Relaxed point defects in PmScO3 (Pnma)

Each is one defect in a periodic cell, named by the atoms that it adds and removes. Nearby atoms may have rearranged, and its site needn't be the most stable one. Unless it was free, the lattice is the bulk crystal's, which may come from another functional.

One interstitial H atom (HO12Pm4Sc4, net moment 1 μB), relaxed in r2SCAN with the lattice free:
21
Lattice="0.0171 0.0002 5.57 5.8081 -0.0004 0.0179 -0.0005 8.0031 0.0003" pbc="T T T"
Sc 2.916 3.997 0.028
Sc 2.917 7.939 0.028
Pm 5.499 5.968 0.119
H 4.042 1.962 0.607
O 2.506 1.967 0.727
O 1.191 4.478 1.118
O 1.191 7.459 1.118
O 4.1 4.443 1.703
O 4.101 7.492 1.702
O 5.66 1.966 2.273
Pm 2.614 5.968 2.723
Sc 0.055 3.971 2.792
Sc 0.055 7.965 2.792
Pm 3.305 1.967 2.939
O 0.314 5.968 3.444
O 1.807 0.434 3.913
O 1.807 3.5 3.913
O 4.673 0.406 4.468
O 4.672 3.527 4.469
O 3.189 5.968 4.974
Pm 0.336 1.966 5.459
